Relaxed structures: amorphous SiO2/HfO2 with an oxide layer of 75% Dy and 25% P

Each slab has the added oxide between SiO2 below and HfO2 above. Learned potentials melted, quenched and relaxed it. DFT then relaxed only its middle, for up to 12 steps.

A slab (Dy6Hf24O110P2Si24), relaxed in r2SCAN:
166
Lattice="10.5 0 0 0 10.5 0 0 0 30" pbc="T T F"
O 8.393 4.509 5.348
O 8.244 7.063 5.338
O 7.973 9.884 5.422
O 0.347 5.81 5.559
O 7.394 2.097 5.69
O 5.726 4.216 5.823
O 3.001 4.612 5.852
Si 9.213 5.822 5.874
O 9.852 1.128 6.026
Si 7.237 3.66 6.126
Si 8.248 0.815 6.198
Si 8.273 8.459 6.179
O 0.649 3.451 6.269
Si 1.443 4.853 6.362
O 4.195 2.248 6.459
Si 4.308 3.884 6.546
O 9.821 8.393 6.616
Si 0.405 1.994 6.906
O 1.873 1.411 7.157
O 1.326 9.439 7.426
Si 3.43 1.327 7.546
O 9.158 5.789 7.501
O 7.431 8.527 7.595
O 7.485 3.846 7.739
O 3.8 10.243 7.651
O 7.784 0.582 7.752
O 1.698 5.361 7.893
Si 0.031 8.687 8.019
O 4.382 4.26 8.15
O 3.086 7.684 8.213
O 10.147 2.132 8.302
Si 2.68 9.255 8.274
Si 8.338 4.94 8.597
Si 7.905 9.722 8.633
Si 1.965 6.646 8.832
O 0.535 7.417 8.889
O 3.798 1.893 9.019
O 9.495 9.501 8.963
Si 4.427 3.31 9.476
O 9.48 4.263 9.512
Si 10.31 2.917 9.726
O 7.479 5.618 9.818
O 2.519 9.621 9.849
O 6.836 9.689 9.794
O 5.887 3.068 10.114
O 2.264 5.957 10.2
O 1.215 3.466 10.356
O 3.67 3.908 10.766
O 9.664 2.021 10.903
Si 2.228 4.564 10.971
Si 6.28 9.996 11.272
Si 7.716 5.338 11.422
Si 3.077 9.392 11.382
O 4.675 9.844 11.4
O 6.69 1.045 11.556
Si 6.293 2.608 11.609
O 7.759 3.571 11.723
O 3.103 7.773 11.656
O 9.008 5.876 12.128
O 6.342 5.734 12.192
O 7.141 9.041 12.232
Si 9.137 2.646 12.307
O 2.105 10.035 12.449
O 2.087 5.24 12.483
Si 2.793 6.775 12.874
O 5.541 2.829 12.967
O 10.158 3.601 13.09
O 8.619 1.601 13.374
O 4.242 6.562 13.549
Si 5.817 6.27 13.627
Dy 10.475 5.726 13.714
Si 7.706 8.734 13.743
O 1.583 7.278 13.811
O 9.269 8.353 13.808
O 6.739 7.447 14.219
Dy 0.856 9.494 14.168
Dy 6.446 1.578 14.541
O 7.069 9.913 14.681
O 1.516 1.193 14.824
O 5.966 5.121 14.793
Dy 10.137 2.285 15.103
O 0.528 4.418 15.546
O 9.714 0.02 15.62
O 2.596 9.366 15.562
O 3.592 4.93 15.699
O 4.902 0.502 15.812
O 7.976 2.475 15.751
P 5.073 4.652 15.972
Hf 2.972 0.821 16.094
O 5.366 3.17 16.166
O 0.325 8.511 16.486
Dy 6.135 9.248 16.64
O 8.305 8.751 16.835
P 9.643 9.472 16.751
Hf 1.972 4.406 16.895
O 4.35 7.82 16.973
O 2.884 2.617 17.084
O 5.446 5.358 17.285
Hf 2.408 8.361 17.26
O 10.091 2.231 17.457
O 1.648 6.418 17.496
Hf 8.061 2.105 17.637
O 6.666 0.621 18.048
O 2.555 10.423 17.972
O 9.866 10.21 18.083
O 7.123 3.596 18.441
Dy 4.787 3.08 18.495
O 0.948 4.108 18.684
Hf 4.742 6.756 18.737
O 6.43 7.848 18.747
O 3.446 4.736 18.952
Hf 0.203 6.071 18.956
O 9.903 7.816 19.075
Hf 0.041 1.268 19.185
O 3.23 8.232 19.244
O 8.657 1.583 19.644
O 8.79 5.558 19.571
O 3.163 2.011 19.795
Hf 8.117 7.646 19.892
Hf 3.064 10.314 19.931
Hf 6.819 0.49 20.102
O 5.724 5.502 20.098
Hf 2.191 3.823 20.321
Hf 7.352 4.307 20.309
O 5.999 2.465 20.445
O 5.051 10.043 20.389
O 1.018 10.218 20.394
O 1.268 5.918 20.594
O 0.684 2.461 20.726
O 7.999 9.485 20.687
O 7.272 6.728 21.599
O 9.582 7.708 21.769
O 8.857 3.754 21.883
O 3.87 4.167 22.101
O 6.501 0.785 22.21
O 9.208 0.889 22.239
O 6.398 4.232 22.22
O 3.937 7.637 22.225
Hf 10.295 9.697 22.175
O 3.887 0.787 22.261
O 1.116 4.26 22.444
Hf 0.446 6.256 22.427
Hf 5.377 2.513 22.597
Hf 5.483 6.047 22.627
Hf 0.045 2.458 22.704
O 1.188 0.601 22.768
Hf 5.284 9.726 22.939
O 1.209 8.204 22.974
Hf 8.059 7.468 23.298
O 6.083 7.995 23.428
Hf 7.97 4.16 23.622
O 9.362 5.893 23.634
Hf 2.664 4.262 23.746
O 8.798 9.368 23.737
Hf 7.838 0.847 23.775
Hf 2.763 0.983 23.907
Hf 2.904 7.609 23.883
O 4.01 2.583 24.137
O 6.731 2.599 24.105
O 6.932 5.834 24.124
O 4.089 5.875 24.146
O 1.634 6.018 24.188
O 9.206 2.517 24.256
O 1.533 2.592 24.309
O 3.465 9.564 24.332
O 6.221 10.404 24.514

A slab (Dy6Hf24O110P2Si24), relaxed in r2SCAN:
166
Lattice="10.5 0 0 0 10.5 0 0 0 29" pbc="T T F"
O 4.413 2.258 5.1
O 3.94 5.146 5.15
O 2.058 3.404 5.288
O 4.41 7.723 5.404
O 5.436 10.142 5.491
O 2.868 0.084 5.56
Si 3.628 3.621 5.633
O 1.858 6.798 5.559
O 9.622 7.086 5.608
Si 4.308 0.776 5.848
O 0.536 1.276 5.797
O 7.02 7.79 5.765
Si 3.434 6.524 5.886
O 0.703 9.109 5.978
O 10.113 3.799 6.129
Si 5.616 8.594 6.055
Si 0.883 2.815 6.218
O 7.891 5.193 6.238
Si 0.564 7.515 6.236
Si 1.424 10.497 6.297
Si 8.194 6.815 6.359
Si 8.693 3.921 6.903
O 8.135 2.381 6.95
O 3.928 3.719 7.222
O 4.317 1.161 7.44
O 3.536 6.479 7.496
O 1.507 2.741 7.734
O 5.439 8.671 7.672
O 0.491 7.145 7.832
O 1.609 0.13 7.919
O 8.406 7.182 7.94
O 6.822 0.281 7.968
Si 7.302 1.797 8.234
Si 4.563 2.6 8.177
O 6.127 2.892 8.275
O 8.848 4.271 8.463
Si 1.221 1.483 8.721
Si 6.03 9.64 8.822
Si 9.74 7.282 8.878
Si 3.792 6.317 9.046
O 10.232 1.589 9.23
O 5.385 6.112 9.402
O 4.812 0.011 9.719
O 7.879 1.746 9.734
O 4.115 2.595 9.69
O 3.245 7.696 9.699
O 9.997 8.63 9.747
O 3.019 5.109 9.841
O 2.188 1.143 10.043
Si 8.961 4.631 10.019
O 9.699 6.085 10
O 6.654 8.837 10.053
Si 3.784 1.137 10.332
Si 9.29 1.78 10.627
O 7.429 4.774 10.61
O 9.673 3.437 10.835
Si 6.095 5.65 10.801
Si 0.045 9.188 11.186
O 10.088 0.299 11.305
Si 2.992 7.936 11.28
Si 3.345 4.973 11.444
O 1.643 8.831 11.431
O 4.983 4.693 11.548
Si 5.994 8.51 11.528
O 6.366 6.947 11.728
O 4.373 8.666 11.792
O 4.116 1.47 11.909
O 2.939 6.462 12.018
O 8.379 1.675 12.092
O 2.68 3.737 12.231
O 9.682 8.701 12.452
O 6.693 9.498 12.587
Dy 6.394 2.624 12.706
Si 3.32 2.433 13.051
Hf 8.739 10.376 13.087
O 6.921 4.587 13.454
O 2.074 1.689 13.761
O 4.556 2.897 13.985
O 7.038 1.104 14.177
O 4.247 0.183 14.334
O 9.93 0.498 14.559
Hf 5.947 9.904 14.562
P 6.415 5.22 14.739
O 4.965 5.622 14.828
O 8.044 9.181 14.836
Dy 0.616 2.645 15.218
O 7.461 6.258 15.237
O 0.19 7.207 15.182
O 2.415 6.019 15.38
O 5.527 8.103 15.507
Hf 2.852 0.643 15.61
O 2.534 9.023 15.726
O 9.067 2.966 15.85
O 6.629 4.115 15.866
O 0.19 4.854 15.94
P 0.999 6.181 15.944
Dy 0.276 9.236 15.952
Dy 8.217 0.978 16.098
O 2.596 2.814 16.052
Hf 3.806 7.408 16.209
Dy 4.455 3.748 16.516
Hf 8.551 4.731 16.547
Hf 7.461 8.193 16.501
O 6.354 10.258 16.593
O 0.926 0.819 16.651
O 8.966 9.567 17.185
O 8.7 6.708 17.292
O 3.482 0.784 17.398
O 1.222 6.617 17.41
O 4.433 5.799 17.462
O 4.242 8.323 18.039
O 5.695 2.595 18.109
O 8.424 1.466 18.209
O 1.304 9.084 18.29
O 8.159 4.307 18.41
O 7.058 8.322 18.599
Dy 4.982 10.427 18.579
Hf 1.521 0.441 18.692
Hf 8.543 9.993 19.141
Hf 7.266 2.608 19.217
Hf 4.704 6.771 19.202
Hf 8.325 6.64 19.282
Hf 1.004 7.314 19.339
O 9.626 8.281 19.496
O 10.237 0.431 19.722
O 3.108 0.29 19.806
O 6.758 0.503 19.786
O 6.465 5.891 19.779
O 10.146 5.852 19.759
O 2.88 6.292 19.755
O 1.286 1.925 21.411
O 4.787 1.922 21.408
O 8.288 1.922 21.409
O 1.286 7.175 21.418
O 4.786 7.173 21.413
O 8.291 7.172 21.416
O 1.289 4.649 21.61
O 4.787 4.649 21.609
O 8.29 4.647 21.608
O 1.289 9.898 21.608
O 4.789 9.897 21.605
O 8.293 9.896 21.608
Hf 3.039 0.512 21.893
Hf 6.541 0.51 21.893
Hf 10.04 0.512 21.895
Hf 3.038 5.763 21.901
Hf 6.54 5.761 21.899
Hf 10.039 5.763 21.902
Hf 1.288 3.175 22.997
Hf 4.788 3.173 22.994
Hf 8.289 3.173 22.994
Hf 1.289 8.428 23.001
Hf 4.789 8.426 22.997
Hf 8.291 8.425 22.999
O 3.041 1.881 23.364
O 6.539 1.881 23.362
O 10.036 1.88 23.367
O 3.037 4.321 23.424
O 6.539 4.321 23.422
O 10.039 4.321 23.424
O 3.044 7.132 23.373
O 6.536 7.133 23.368
O 10.037 7.13 23.377
O 3.038 9.574 23.421
O 6.541 9.574 23.42
O 10.041 9.572 23.424

A slab (Dy6Hf24O110P2Si24), relaxed in r2SCAN:
166
Lattice="10.5 0 0 0 10.5 0 0 0 30" pbc="T T F"
O 0.461 9.756 5.44
O 0.655 1.933 5.546
O 9.621 7.134 5.635
O 3.019 0.403 5.873
O 9.746 4.379 5.939
Si 1.363 0.512 6.049
Si 9.87 8.713 6.134
O 8.379 9.39 6.124
Si 10.28 2.947 6.53
Si 9.252 5.818 6.583
O 5.738 10.232 6.553
Si 4.124 10.233 6.93
O 7.651 5.815 6.989
O 3.642 8.702 6.991
O 8.962 2.128 7.068
O 4.944 6.432 7.067
Si 7.14 9.61 7.181
O 2.16 6.698 7.53
O 0.056 8.493 7.587
O 1.25 0.537 7.666
Si 3.674 7.267 7.702
O 0.745 3.134 7.846
Si 6.43 6.566 7.781
O 6.796 8.162 7.844
O 10.139 5.967 7.939
Si 0.728 7.141 8.182
O 7.773 0.113 8.294
O 4.055 0.388 8.424
Si 8.644 1.46 8.52
Si 0.999 1.764 8.703
O 10.061 1.322 9.323
O 6.143 5.999 9.303
O 3.961 7.389 9.297
O 7.742 2.448 9.396
O 2.229 1.793 9.727
O 0.736 7.473 9.783
Si 3.599 0.896 9.935
Si 4.852 6.393 10.197
O 3.921 5.113 10.618
O 4.646 1.951 10.685
Si 8.217 2.475 10.952
O 9.359 3.637 10.999
O 3.406 10.19 10.973
O 1.417 4.263 11.402
Si 0.702 7.254 11.375
O 8.588 1.022 11.507
O 5.289 7.19 11.518
O 6.893 2.99 11.727
Si 2.692 5.222 11.679
O 10.134 6.087 11.801
O 2.196 6.763 11.759
Si 10.369 4.472 11.9
Si 5.571 2.113 12.014
O 0.408 8.566 12.33
O 5.849 0.616 12.628
Dy 4.026 9.889 12.965
O 3.259 4.925 13.147
Si 5.705 7.176 13.085
Dy 7.924 10.254 13.056
O 5.002 3.013 13.264
O 6.879 8.227 13.288
O 10.142 3.93 13.414
O 5.849 5.589 13.564
Si 4.666 4.482 13.736
O 4.386 7.695 13.928
O 3.249 1.089 13.975
Si 0.433 8.737 13.966
O 8.692 1.707 14.184
Si 9.912 2.716 14.435
O 9.463 9.125 14.489
O 1.519 9.848 14.485
O 0.973 7.37 14.622
O 0.874 1.984 14.694
Si 2.053 0.844 14.971
O 7.102 10.375 15.187
O 4.242 4.483 15.353
O 4.548 9.764 15.496
O 1.22 4.999 15.673
O 9.593 3.236 15.975
Si 0.947 6.516 16.001
Dy 4.279 7.578 16.09
P 5.917 9.993 16.085
Dy 7.809 1.927 16.263
O 2.307 1.085 16.594
Dy 8.674 8.837 16.55
Dy 1.168 3.212 16.726
O 6.029 3.355 16.73
P 4.997 4.426 16.706
O 6.325 8.626 16.705
O 5.693 5.836 16.826
O 10.05 6.906 16.82
O 2.327 6.953 16.871
O 9.307 0.393 16.956
O 5.956 0.685 17.045
O 3.896 4.415 17.804
O 0.871 4.761 18.477
O 7.856 2.075 18.644
O 7.966 4.89 18.629
O 7.986 7.421 18.561
O 4.303 9.903 18.61
O 0.815 2.101 18.668
O 4.399 7.109 18.673
O 0.852 10.041 18.672
Hf 2.614 0.657 18.826
O 4.319 1.922 18.82
O 7.791 10.03 18.769
Hf 9.612 0.696 18.944
Hf 2.546 6.105 18.877
Hf 6.351 6.144 18.854
Hf 9.676 6.068 18.905
O 0.892 7.25 19
Hf 6.031 0.677 19.114
O 5.92 4.533 20.007
Hf 7.892 3.431 20.13
Hf 4.303 3.297 20.228
Hf 0.861 3.417 20.205
O 2.696 4.543 20.231
Hf 4.332 8.591 20.193
Hf 0.88 8.748 20.278
Hf 7.876 8.666 20.259
O 9.669 4.561 20.384
O 2.639 9.797 20.435
O 6.031 9.754 20.546
O 9.609 9.797 20.483
O 2.532 1.986 20.632
O 9.584 2.053 20.629
O 6.202 7.23 20.593
O 6.147 2.055 20.676
O 2.71 7.24 20.661
O 9.498 7.239 20.654
O 0.858 3.154 22.332
O 4.355 3.155 22.329
O 7.856 3.156 22.329
O 0.86 8.406 22.325
O 4.358 8.405 22.327
O 7.86 8.407 22.326
O 0.857 0.627 22.525
O 4.357 0.628 22.522
O 7.859 0.63 22.523
O 0.854 5.878 22.526
O 4.358 5.878 22.524
O 7.855 5.878 22.524
Hf 2.607 1.742 22.813
Hf 6.108 1.743 22.811
Hf 9.609 1.743 22.814
Hf 2.606 6.992 22.809
Hf 6.107 6.994 22.81
Hf 9.605 6.992 22.812
Hf 0.856 4.406 23.915
Hf 4.356 4.406 23.914
Hf 7.854 4.406 23.914
Hf 0.857 9.654 23.913
Hf 4.357 9.656 23.911
Hf 7.858 9.657 23.911
O 2.608 0.301 24.339
O 6.106 0.302 24.336
O 9.606 0.303 24.341
O 2.607 3.11 24.286
O 6.106 3.11 24.284
O 9.608 3.111 24.286
O 2.606 5.552 24.337
O 6.106 5.552 24.338
O 9.603 5.552 24.34
O 2.606 8.36 24.28
O 6.109 8.362 24.282
O 9.607 8.361 24.282

A slab (Dy6Hf24O110P2Si24), relaxed in r2SCAN:
166
Lattice="10.5 0 0 0 10.5 0 0 0 30" pbc="T T F"
O 3.448 8.718 5.394
O 0.634 7.739 5.549
O 6.03 9.548 5.524
O 8.596 8.468 5.883
O 4.009 0.845 5.991
Si 2.166 7.961 6.12
Si 4.506 9.771 6.106
O 7.993 0.663 6.156
O 9.42 3.087 6.274
O 2.666 6.396 6.346
Si 7.485 9.611 6.297
O 9.349 5.873 6.366
Si 9.773 7.464 6.439
O 10.472 0.589 6.54
O 3.148 3.468 6.458
Si 9.185 1.55 6.834
Si 3.411 1.947 7.053
Si 9.834 4.478 7.079
Si 2.521 4.906 7.054
O 0.948 4.583 7.228
O 1.863 9.152 7.235
Si 1.078 0.036 7.596
O 2.069 1.305 7.711
O 4.611 9.432 7.703
O 7.209 9.273 7.86
O 10.144 7.732 8.015
O 8.902 1.745 8.434
O 4.399 2.02 8.351
O 3.348 5.159 8.412
O 9.188 4.302 8.568
Si 5.838 8.989 8.658
O 0.243 10.16 8.936
O 5.655 7.423 9.046
Si 10.434 8.611 9.34
Si 9.163 2.982 9.481
Si 4.259 2.044 9.998
Si 3.352 4.94 10.013
O 5.805 9.879 9.976
O 1.088 7.852 10.186
O 0.095 2.774 10.257
O 3.423 3.37 10.35
O 9.206 8.819 10.395
Si 5.772 6.733 10.517
O 5.742 1.844 10.617
O 8.071 3.244 10.631
O 4.735 5.504 10.558
O 7.274 6.156 10.733
O 2.031 5.514 10.771
O 7.955 0.557 11.023
O 3.459 0.999 11.021
Si 6.324 0.396 11.092
O 9.852 6.059 11.053
Si 0.878 6.584 11.2
O 0.102 0.422 11.38
Si 9.208 10.096 11.388
Si 0.269 2.001 11.675
O 5.373 7.754 11.65
Si 8.427 6.155 11.863
Si 8.158 3.267 12.258
O 1.662 2.273 12.449
Si 2.983 1.323 12.548
O 6.064 10.316 12.601
O 9.554 2.455 12.666
O 8.35 4.788 12.762
O 1.029 6.956 12.765
O 8.218 7.326 12.948
O 9.005 9.751 12.933
O 7.018 2.528 13.067
O 2.561 10.404 13.193
Dy 6.04 8.137 13.542
O 4.022 2.089 13.605
O 4.57 5.85 13.637
Dy 7.613 0.676 13.908
Dy 2.537 6.643 14.234
Dy 9.691 8.352 14.413
O 3.917 8.459 14.414
Si 2.697 9.523 14.535
O 1.423 8.554 14.846
O 9.66 0.603 15.039
Si 4.75 2.506 14.992
O 5.563 3.96 14.989
P 5.183 5.477 14.981
O 7.427 9.164 15.222
O 6.339 6.408 15.279
O 5.889 1.399 15.505
O 9.016 6.466 15.523
O 1.357 5.213 15.582
O 9.335 3.019 15.71
O 2.866 0.062 15.756
Hf 9.99 4.933 16.005
O 4.055 5.681 16.023
P 9.646 1.579 16.165
O 3.681 2.676 16.237
Dy 7.615 7.704 16.842
O 0.434 1.559 17.011
O 9.841 8.382 17.039
O 8.578 1.192 17.242
Hf 2.793 1.111 17.337
Hf 6.436 0.865 17.383
Dy 2.671 4.785 17.378
O 10.251 5.184 17.943
O 4.543 0.265 18.086
O 6.344 6.5 18.196
O 2.029 6.858 18.236
O 2.065 2.816 18.307
O 7.05 9.655 18.342
O 6.371 2.505 18.376
Hf 0.679 8.475 18.38
O 1.575 10.256 18.394
Hf 10.289 0.972 19.013
O 9.787 9.632 19.505
O 3.278 4.815 19.652
O 8.559 7.319 19.732
Hf 9.912 5.744 19.784
O 8.343 4.55 19.934
O 8.515 1.285 19.97
Hf 6.788 6.313 19.995
Hf 7.168 2.889 20.128
Hf 4.425 10.183 20.078
Hf 2.376 3.012 20.241
Hf 2.615 6.664 20.173
O 3.577 8.349 20.162
Hf 7.827 9.633 20.152
O 3.438 1.322 20.297
O 0.707 7.472 20.332
O 0.768 1.6 20.546
O 6.104 0.766 20.627
O 6.23 8.263 20.646
O 5.955 4.502 20.68
O 0.834 4.599 20.654
O 7.348 2.842 22.284
O 2.098 2.852 22.283
O 2.1 6.34 22.278
O 7.349 6.344 22.281
O 2.1 9.843 22.282
O 7.351 9.838 22.283
O 4.823 2.841 22.477
O 10.071 2.846 22.474
O 4.824 6.341 22.474
O 10.074 6.344 22.471
O 4.824 9.84 22.474
O 10.076 9.846 22.477
Hf 0.688 1.097 22.767
Hf 5.939 1.091 22.767
Hf 0.691 4.595 22.764
Hf 5.939 4.593 22.767
Hf 0.691 8.092 22.762
Hf 5.942 8.091 22.767
Hf 3.354 2.843 23.865
Hf 8.605 2.843 23.867
Hf 3.355 6.34 23.863
Hf 8.608 6.341 23.864
Hf 3.356 9.84 23.864
Hf 8.606 9.841 23.866
O 2.062 1.098 24.236
O 7.311 1.092 24.237
O 2.063 4.598 24.24
O 7.314 4.595 24.237
O 2.064 8.092 24.234
O 7.314 8.093 24.241
O 4.502 1.089 24.29
O 9.752 1.094 24.292
O 4.505 4.591 24.291
O 9.755 4.593 24.29
O 4.504 8.09 24.291
O 9.756 8.091 24.287

A slab (Dy6Hf24O110P2Si24), relaxed in r2SCAN:
166
Lattice="10.5 0 0 0 10.5 0 0 0 29" pbc="T T F"
O 0.962 0.732 5.128
O 6.463 9.793 5.075
O 8.982 10.395 5.135
O 8.366 7.775 5.312
O 3.79 0.089 5.356
O 9.45 2.54 5.376
O 7.145 3.904 5.455
Si 9.97 1.032 5.736
O 9.337 5.275 5.685
Si 7.912 9.303 5.654
O 4.889 5.607 5.759
O 4.597 8.189 5.803
Si 5.062 9.721 5.913
Si 2.286 0.317 5.992
O 4.737 3.018 5.999
Si 8.681 3.822 6.023
Si 5.747 4.28 6.19
Si 9.066 6.73 6.367
Si 4.341 6.861 6.664
O 0.046 7.358 6.697
O 1.889 9.407 6.704
O 2.49 1.681 6.866
O 2.732 6.909 7.009
Si 3.699 2.698 7.188
Si 1.471 7.931 7.261
O 7.829 9.237 7.287
O 9.979 0.842 7.352
O 5.452 10.163 7.452
O 8.748 3.639 7.643
O 8.011 6.479 7.627
O 3.157 4.156 7.729
O 6.177 4.528 7.741
O 5.326 6.929 7.973
Si 6.609 5.971 8.348
Si 6.807 9.943 8.342
O 4.516 2.015 8.407
O 0.675 4.201 8.367
O 7.6 0.824 8.72
Si 9.235 0.791 8.788
O 1.178 8.25 8.838
Si 9.738 3.628 8.9
Si 2.152 3.976 8.981
O 9.737 2.144 9.545
O 9.677 9.912 9.484
O 2.308 2.493 9.639
O 6.813 9.003 9.634
Si 3.741 1.709 9.808
Si 0.057 8.651 9.94
O 9.235 4.646 10.049
O 6.667 6.347 9.952
O 3.592 0.109 10.057
O 2.593 5.041 10.09
O 9.71 7.272 10.179
Si 6.32 7.835 10.667
O 4.734 8.256 10.772
Si 9.648 5.882 10.988
O 4.506 2.355 11.069
O 2.346 7.404 11.111
Si 4.215 9.699 11.277
Si 2.24 5.855 11.402
O 0.569 9.128 11.419
O 0.639 5.588 11.757
O 5.423 0.06 11.936
O 6.87 7.878 12.161
Si 1.818 8.479 12.208
Si 5.267 1.645 12.331
O 8.679 5.913 12.254
O 3.027 9.527 12.394
O 6.612 2.41 12.636
O 3.337 5.51 12.567
Dy 7.495 4.228 13.233
O 4.211 1.628 13.581
O 1.462 7.648 13.556
O 5.531 5.351 13.766
O 9.675 4.1 13.891
P 4.123 5.938 13.88
Dy 10.142 6.303 13.948
O 4.328 7.442 14.134
Dy 6.845 7.619 14.262
O 8.807 0.289 14.41
O 9.156 8.305 14.451
O 0.692 9.804 14.869
O 3.212 5.437 14.995
O 8.042 5.781 14.982
P 9.696 9.663 14.974
Si 4.112 1.15 15.113
O 3.737 10.099 15.426
O 7.686 2.77 15.48
Dy 2.427 8.403 15.49
O 6.568 9.328 15.744
Hf 9.123 4.088 15.756
O 5.572 1.289 15.864
O 3.259 2.242 15.935
Hf 7.593 0.814 16.025
O 0.294 5.574 16.087
Dy 2.134 4 16.227
O 0.175 2.824 16.264
O 9.323 9.816 16.503
O 0.946 7.987 17.219
Hf 5.209 9.569 17.233
O 3.726 8.151 17.46
O 8.745 1.416 17.715
O 3.771 4.288 17.749
Dy 4.932 2.418 17.818
O 9.073 4.416 17.875
O 3.868 0.539 17.982
O 6.51 0.535 17.998
Hf 0.021 6.167 18.055
Hf 10.385 2.522 18.181
O 9.168 7.679 18.16
Hf 10.416 9.396 18.239
O 1.196 4.023 18.436
O 0.927 0.871 18.472
O 6.266 8.583 18.647
O 1.656 6.306 19.195
O 6.646 2.799 19.323
O 6.753 5.92 19.262
Hf 3.045 7.813 19.341
Hf 7.77 1.056 19.448
Hf 2.685 0.526 19.524
Hf 7.887 4.412 19.541
Hf 2.876 4.535 19.471
Hf 7.681 7.639 19.495
O 1.522 9.228 19.512
O 3.58 2.521 19.846
O 8.974 9.731 19.785
O 9.241 2.559 19.976
O 9.328 5.944 19.993
O 4.022 6.118 20.021
O 3.988 9.53 20.055
O 2.756 0.815 21.626
O 8.009 0.821 21.612
O 2.757 4.305 21.633
O 8.009 4.317 21.612
O 2.759 7.803 21.625
O 8.011 7.815 21.609
O 0.034 0.817 21.821
O 5.28 0.817 21.809
O 0.035 4.315 21.824
O 5.282 4.315 21.815
O 0.037 7.818 21.816
O 5.283 7.813 21.805
Hf 4.162 2.565 22.111
Hf 9.419 2.567 22.104
Hf 4.165 6.063 22.11
Hf 9.42 6.067 22.1
Hf 4.166 9.563 22.103
Hf 9.421 9.567 22.101
Hf 1.502 0.813 23.212
Hf 6.75 0.818 23.194
Hf 1.5 4.312 23.217
Hf 6.754 4.317 23.197
Hf 1.502 7.812 23.21
Hf 6.753 7.816 23.192
O 0.35 2.564 23.641
O 2.793 2.557 23.59
O 5.601 2.567 23.631
O 8.04 2.571 23.569
O 0.349 6.067 23.637
O 2.792 6.062 23.585
O 5.602 6.07 23.631
O 8.041 6.071 23.564
O 0.351 9.565 23.638
O 2.793 9.558 23.573
O 5.602 9.567 23.624
O 8.041 9.568 23.561
